Relaxed structures from a DFT study of Ga on Si's site next to Zn on Si's site in Si (Fd-3m)

They can include metastable forms, forms that only their symmetry keeps from distorting, and reference structures, such as a clean host or a free molecule. Many lattices were held, and may come from another functional. Learned potentials proposed many of the starting structures, and made any amorphous part.

A supercell with the defect (1 Ga, 214 Si and 1 Zn atoms, net moment 1 μB), relaxed in HSE06:
216
Lattice="16.3327 0 0 0 0 16.3327 0 -16.3327 0" pbc="T T T"
Si 6.128 -15.65 0.685
Si 11.569 -15.655 0.683
Si 0.684 -15.632 0.7
Si 3.403 -12.924 0.679
Si 8.849 -12.933 0.684
Si 14.294 -12.924 0.687
Si 0.678 -10.2 0.674
Si 6.122 -10.206 0.681
Si 11.567 -10.213 0.685
Si 3.394 -7.48 0.675
Si 8.84 -7.489 0.683
Si 14.283 -7.493 0.687
Si 0.665 -4.752 0.662
Si 6.114 -4.764 0.679
Si 11.545 -4.771 0.707
Si 3.404 -2.034 0.682
Si 8.828 -2.046 0.7
Si 14.288 -2.043 0.684
Si 4.764 -14.286 2.039
Si 10.209 -14.292 2.047
Si 2.04 -11.561 2.036
Si 7.485 -11.568 2.042
Si 12.926 -11.57 2.048
Si 4.759 -8.842 2.037
Si 10.204 -8.849 2.043
Si 15.649 -8.847 2.042
Si 2.031 -6.115 2.027
Si 7.478 -6.125 2.04
Si 12.925 -6.129 2.049
Si 4.761 -3.401 2.043
Si 15.65 -3.4 2.043
Si 2.042 -0.676 2.045
Si 12.93 -0.681 2.046
Si 15.651 -14.279 2.054
Si 10.194 -3.403 2.059
Si 7.482 -0.676 2.053
Si 8.854 -15.655 3.41
Si 14.292 -15.652 3.407
Si 3.408 -15.648 3.402
Si 0.685 -12.919 3.403
Si 6.128 -12.929 3.403
Si 11.572 -12.936 3.411
Si 3.404 -10.204 3.399
Si 8.847 -10.211 3.405
Si 14.292 -10.208 3.402
Si 0.678 -7.48 3.395
Si 6.122 -7.486 3.401
Si 11.566 -7.491 3.408
Si 3.395 -4.762 3.396
Si 8.838 -4.768 3.409
Si 14.289 -4.764 3.404
Si 0.68 -2.04 3.403
Si 6.127 -2.04 3.402
Si 11.568 -2.043 3.408
Si 2.046 -14.284 4.759
Si 7.491 -14.29 4.765
Si 12.933 -14.296 4.774
Si 4.765 -11.566 4.761
Si 10.209 -11.572 4.767
Si 15.653 -11.564 4.759
Si 12.926 -8.854 4.765
Si 2.04 -8.841 4.755
Si 7.484 -8.847 4.763
Si 4.759 -6.123 4.757
Si 10.204 -6.127 4.766
Si 15.652 -6.123 4.763
Si 2.042 -3.4 4.763
Si 7.486 -3.403 4.764
Si 12.932 -3.401 4.767
Si 4.776 -0.675 4.755
Si 10.216 -0.68 4.774
Si 15.655 -0.679 4.766
Si 6.133 -15.651 6.125
Si 11.583 -15.663 6.144
Si 0.689 -15.646 6.118
Si 3.408 -12.928 6.123
Si 8.854 -12.934 6.129
Si 14.297 -12.925 6.119
Si 0.685 -10.209 6.114
Si 6.128 -10.209 6.124
Si 11.572 -10.216 6.13
Si 3.403 -7.484 6.119
Si 8.849 -7.49 6.127
Si 14.294 -7.492 6.119
Si 0.679 -4.76 6.127
Si 6.128 -4.767 6.116
Si 11.57 -4.764 6.125
Si 3.422 -2.039 6.104
Si 8.849 -2.042 6.127
Si 14.295 -2.042 6.128
Si 4.773 -14.287 7.482
Si 10.216 -14.297 7.492
Si 15.66 -14.279 7.474
Si 2.046 -11.564 7.479
Si 7.491 -11.57 7.485
Si 12.933 -11.579 7.491
Si 10.209 -8.852 7.487
Si 15.651 -8.86 7.474
Si 4.764 -8.845 7.481
Si 2.042 -6.124 7.481
Si 7.484 -6.127 7.481
Si 12.926 -6.133 7.478
Si 4.777 -3.399 7.47
Si 10.207 -3.407 7.488
Si 15.657 -3.393 7.494
Si 2.074 -0.673 7.454
Si 7.492 -0.68 7.489
Si 12.952 -0.687 7.512
Si 14.341 -15.654 8.849
Si 3.413 -15.645 8.84
Si 0.689 -12.923 8.84
Si 6.133 -12.93 8.846
Si 3.408 -10.207 8.842
Si 8.853 -10.215 8.849
Si 14.292 -10.212 8.847
Si 0.684 -7.506 8.826
Si 6.128 -7.49 8.844
Si 11.568 -7.489 8.85
Si 3.425 -4.765 8.825
Si 8.843 -4.767 8.848
Si 14.295 -4.774 8.84
Si 0.728 -2.022 8.807
Si 6.128 -2.041 8.845
Si 8.858 -15.659 8.853
Si 11.582 -12.949 8.857
Si 11.584 -2.061 8.865
Si 2.075 -14.258 10.2
Si 7.491 -14.294 10.207
Si 12.953 -14.316 10.214
Si 4.776 -11.561 10.202
Si 10.216 -11.579 10.208
Si 15.655 -11.572 10.206
Si 2.042 -8.851 10.203
Si 7.482 -8.858 10.204
Si 12.93 -8.851 10.208
Si 10.175 -6.155 10.207
Si 15.648 -6.155 10.177
Si 4.767 -6.126 10.203
Si 12.875 -3.505 10.218
Si 2.073 -3.391 10.167
Si 7.484 -3.404 10.208
Si 4.767 -0.676 10.204
Si 10.217 -0.692 10.218
Si 15.764 -0.653 10.182
Zn 14.159 -1.843 11.369
Si 0.729 -15.611 11.55
Si 0.705 -4.778 11.462
Si 11.584 -15.67 11.586
Si 6.128 -15.65 11.569
Si 3.423 -12.909 11.566
Si 8.849 -12.933 11.569
Si 14.295 -12.933 11.569
Si 0.68 -10.208 11.567
Si 6.127 -10.208 11.568
Si 11.568 -10.213 11.57
Si 3.404 -7.488 11.561
Si 8.828 -7.505 11.573
Si 14.288 -7.489 11.57
Si 6.124 -4.765 11.569
Si 11.521 -4.81 11.582
Si 3.408 -2.038 11.565
Si 8.844 -2.045 11.573
Si 4.777 -14.276 12.927
Si 10.207 -14.293 12.934
Si 15.658 -14.298 12.92
Si 2.042 -11.568 12.928
Si 7.486 -11.57 12.931
Si 12.932 -11.572 12.929
Si 10.194 -8.864 12.931
Si 4.761 -8.848 12.928
Si 15.649 -8.848 12.928
Si 12.89 -6.164 12.934
Si 2.033 -6.115 12.908
Si 7.478 -6.13 12.931
Si 4.764 -3.399 12.926
Si 10.19 -3.412 12.938
Si 7.483 -0.681 12.931
Si 2.074 -0.639 12.919
Si 12.875 -0.688 13.031
Ga 15.809 -3.58 13.107
Si 8.843 -15.653 14.294
Si 3.425 -15.63 14.292
Si 14.296 -15.645 14.301
Si 0.679 -12.931 14.288
Si 6.128 -12.922 14.294
Si 11.57 -12.93 14.291
Si 3.395 -10.202 14.29
Si 8.839 -10.214 14.295
Si 14.289 -10.209 14.291
Si 0.665 -7.468 14.279
Si 6.114 -7.484 14.292
Si 11.545 -7.513 14.298
Si 3.387 -4.751 14.279
Si 8.834 -4.771 14.298
Si 14.184 -4.795 14.321
Si 11.522 -2.055 14.336
Si 6.124 -2.041 14.293
Si 0.706 -1.935 14.305
Si 4.759 -11.562 15.65
Si 2.031 -8.832 15.643
Si 4.748 -6.117 15.645
Si 2.033 -3.38 15.642
Si 2.042 -14.287 15.651
Si 7.484 -14.287 15.655
Si 12.926 -14.283 15.66
Si 10.204 -11.571 15.655
Si 15.652 -11.568 15.65
Si 12.925 -8.855 15.656
Si 7.478 -8.846 15.652
Si 10.2 -6.13 15.657
Si 15.624 -6.124 15.652
Si 7.477 -3.404 15.658
Si 12.89 -3.406 15.691
Si 4.767 -0.675 15.654
Si 10.176 -0.679 15.681
Si 15.648 -0.65 15.682
